Relaxed structures from a DFT study of these cases:
- tetrakis(dimethylamido)hafnium adsorbed on a full inhibitor layer of benzenethiol (bound by PhSH → C6H5S* + ½ H2; 5.4 per nm²) on bare Cu(111)
- the reaction [C6H5S]* + Hf(NMe2)4 → NMe2* + [C6H5S]Hf(NMe2)3 (Hf(NMe2)4 = tetrakis(dimethylamido)hafnium) at a full inhibitor layer of benzenethiol (bound by PhSH → C6H5S* + ½ H2; 5.4 per nm²) on bare Cu(111)
- tetrakis(dimethylamido)hafnium adsorbed on a full inhibitor layer of benzenethiol (bound by PhSH → C6H5S* + ½ H2; 5.4 per nm²), less one molecule per cell, on bare Cu(111)
- the reaction [C6H5S]* + Hf(NMe2)4 → NMe2* + [C6H5S]Hf(NMe2)3 (Hf(NMe2)4 = tetrakis(dimethylamido)hafnium) at a full inhibitor layer of benzenethiol (bound by PhSH → C6H5S* + ½ H2; 5.4 per nm²), less one molecule per cell, on bare Cu(111)
- the reaction Hf(NMe2)4 → C8H23HfN4* + H* (by C-H scission; Hf(NMe2)4 = tetrakis(dimethylamido)hafnium) at a full inhibitor layer of benzenethiol (bound by PhSH → C6H5S* + ½ H2; 5.4 per nm²), less one molecule per cell, on bare Cu(111)

They can include metastable forms and reference structures, such as a clean host or a free molecule. Learned potentials proposed many of the starting structures, and made any amorphous part.

A slab (C38Cu108H36NS6), relaxed in r2SCAN+rVV10 with the first 54 atoms held:
189
Lattice="13.0813 0 0 -6.5407 11.3288 0 0 0 32.5" pbc="T T F"
Cu 2.907 0 6
Cu 7.267 0 6
Cu 11.628 0 6
Cu 0.727 1.259 6
Cu 5.087 1.259 6
Cu 9.448 1.259 6
Cu -1.454 2.518 6
Cu 2.907 2.518 6
Cu 7.267 2.518 6
Cu 0.727 3.776 6
Cu 5.087 3.776 6
Cu 9.448 3.776 6
Cu -1.454 5.035 6
Cu 2.907 5.035 6
Cu 7.267 5.035 6
Cu -3.634 6.294 6
Cu 0.727 6.294 6
Cu 5.087 6.294 6
Cu -1.454 7.553 6
Cu 2.907 7.553 6
Cu 7.267 7.553 6
Cu -3.634 8.811 6
Cu 0.727 8.811 6
Cu 5.087 8.811 6
Cu -5.814 10.07 6
Cu -1.453 10.07 6
Cu 2.907 10.07 6
Cu 1.454 0 8.056
Cu 5.814 0 8.056
Cu 10.174 0 8.056
Cu -0.727 1.259 8.056
Cu 3.634 1.259 8.056
Cu 7.994 1.259 8.056
Cu 1.454 2.518 8.056
Cu 5.814 2.518 8.056
Cu 10.174 2.518 8.056
Cu -0.727 3.776 8.056
Cu 3.634 3.776 8.056
Cu 7.994 3.776 8.056
Cu -2.907 5.035 8.056
Cu 1.454 5.035 8.056
Cu 5.814 5.035 8.056
Cu -0.727 6.294 8.056
Cu 3.634 6.294 8.056
Cu 7.994 6.294 8.056
Cu -2.907 7.553 8.056
Cu 1.454 7.553 8.056
Cu 5.814 7.553 8.056
Cu -5.087 8.811 8.056
Cu -0.727 8.811 8.056
Cu 3.634 8.811 8.056
Cu -2.907 10.07 8.056
Cu 1.454 10.07 8.056
Cu 5.814 10.07 8.056
Cu 0.003 5.029 10.048
Cu 2.16 1.24 10.079
Cu 6.513 1.254 10.112
Cu 10.92 1.259 10.101
Cu 0.01 2.487 10.099
Cu 4.328 2.509 10.107
Cu 8.7 2.524 10.101
Cu 2.175 3.74 10.09
Cu 6.528 3.768 10.12
Cu 10.894 3.759 10.116
Cu 4.357 5.029 10.123
Cu 8.717 5.018 10.1
Cu -2.17 6.3 10.093
Cu 2.179 6.294 10.104
Cu 6.538 6.273 10.117
Cu 8.712 7.544 10.11
Cu 4.351 7.556 10.106
Cu -2.176 8.79 10.119
Cu 2.169 8.809 10.114
Cu 6.518 8.793 10.119
Cu -4.368 10.049 10.097
Cu -0.015 10.053 10.108
Cu -6.538 11.324 10.054
Cu -2.207 11.319 10.135
Cu 2.182 11.32 10.081
Cu -0.001 7.559 10.152
Cu 4.363 10.077 10.15
Cu 7.268 0.01 12.094
Cu 9.489 1.26 12.078
Cu 7.254 2.434 12.148
Cu 2.725 2.455 12.145
Cu 0.709 3.802 12.064
Cu -1.432 5.034 12.09
Cu 2.856 4.996 12.132
Cu -3.595 6.276 12.091
Cu 2.879 7.495 12.147
Cu 7.338 7.529 12.145
Cu -3.691 8.81 12.147
Cu 7.221 10.045 12.105
Cu -3.74 11.327 12.143
Cu 11.681 0.063 12.165
Cu 5.041 1.251 12.176
Cu -1.398 2.529 12.155
Cu 5.105 3.804 12.151
Cu 9.547 3.775 12.196
Cu 7.287 5.055 12.175
Cu 0.724 6.261 12.169
Cu 5.02 6.25 12.156
Cu 0.701 8.836 12.207
Cu 5.025 8.859 12.186
Cu -1.444 10.136 12.156
Cu 2.915 10.123 12.174
Cu -1.411 7.475 12.255
S 0.622 0.688 13.257
S 5.841 7.473 13.836
S -2.209 8.867 13.847
S 4.275 2.567 13.858
S 8.073 3.796 13.889
Cu -0.069 4.85 14.011
S 2.19 8.997 13.994
H 9.143 0.573 14.43
H 5.966 0.345 14.769
H -3.262 5.977 14.802
H 5.497 10.307 14.94
C 0.562 0.41 15.014
H 3.606 6.124 15.112
H 11.251 2.976 15.218
C 9.162 0.063 15.391
H 2.137 1.823 15.376
C 2.433 10.011 15.448
C 4.823 2.031 15.465
C 8.418 4.488 15.493
C 5.495 7.067 15.531
C 5.64 0.916 15.633
H -0.122 7.867 15.554
C -2.019 8.877 15.61
C 6.18 10.86 15.577
N -0.352 4.366 15.733
C 9.323 5.534 15.661
C 1.441 1.127 15.826
C 4.311 6.419 15.883
H -3.89 9.893 15.939
C -1.28 3.325 16.097
H 7.345 7.925 16.212
C -0.881 8.313 16.187
H 7.103 3.084 16.449
H 3.765 3.636 16.417
C -3.016 9.449 16.402
H 9.514 1.857 16.498
H -0.772 2.459 16.547
C 6.421 7.441 16.504
C 9.373 0.785 16.557
C 4.396 2.769 16.569
C 7.798 3.899 16.596
H 1.049 5.672 16.56
H 2.323 8.291 16.729
C 2.452 9.365 16.687
H -2.011 3.689 16.837
C 6.028 0.545 16.913
C 0.381 4.86 16.861
C 9.62 5.968 16.946
C 6.137 10.704 16.956
H 0.118 11.004 17.043
H -2.737 6.757 17.083
C 1.4 0.952 17.203
C 4.052 6.175 17.226
H 0.988 4.068 17.338
H 5.411 10.027 17.387
H 3.13 5.678 17.509
H -0.298 5.249 17.64
C -0.747 8.33 17.571
C 0.476 0.079 17.771
C 9.39 0.144 17.79
H 2.095 1.5 17.827
C 4.798 2.394 17.843
C 6.146 7.188 17.84
C -2.867 9.453 17.782
C 8.101 4.348 17.873
C 2.657 10.097 17.85
C 5.613 1.28 18.018
H 0.136 7.896 18.025
C 9.02 5.376 18.052
C 4.959 6.564 18.206
C -1.735 8.896 18.37
H -3.64 9.905 18.392
H 6.869 7.479 18.593
H 9.558 0.716 18.696
H 4.478 2.982 18.696
H 7.615 3.884 18.724
H 2.676 9.581 18.804
H -6.105 11.282 18.847
H 5.926 0.981 19.012
H 9.27 5.721 19.049
H 4.746 6.369 19.251
H -1.622 8.906 19.447

A molecule (C12H23HfN3S), relaxed in r2SCAN+rVV10:
40
C12H23HfN3S
S -1.529 1.508 -1.382
C -1.141 2.194 0.213
C 0.115 2.765 0.464
C 0.411 3.295 1.715
C -0.539 3.279 2.729
C -1.793 2.729 2.482
C -2.093 2.188 1.24
H 0.849 2.796 -0.332
H 1.388 3.729 1.891
H -0.307 3.695 3.701
H -2.543 2.717 3.264
H -3.065 1.749 1.051
Hf -0.129 -0.44 -0.742
C -0.323 -0.573 2.267
N -0.579 -1.295 1.035
C -1.165 -2.594 1.291
H 0.13 0.404 2.069
H -1.249 -0.39 2.831
H 0.362 -1.132 2.92
H -0.511 -3.208 1.926
H -1.326 -3.136 0.358
H -2.132 -2.507 1.808
C -1.813 -2.251 -2.311
N -0.442 -1.786 -2.195
C 0.428 -2.371 -3.19
H -2.45 -1.777 -1.554
H -1.887 -3.339 -2.171
H -2.242 -2.006 -3.291
H 1.446 -2 -3.068
H 0.454 -3.466 -3.104
H 0.092 -2.131 -4.209
C 2.313 0.69 -1.974
N 1.828 0.04 -0.772
C 2.822 0.009 0.276
H 1.529 0.734 -2.738
H 2.634 1.725 -1.779
H 3.169 0.154 -2.406
H 2.432 -0.502 1.158
H 3.729 -0.52 -0.047
H 3.124 1.024 0.575
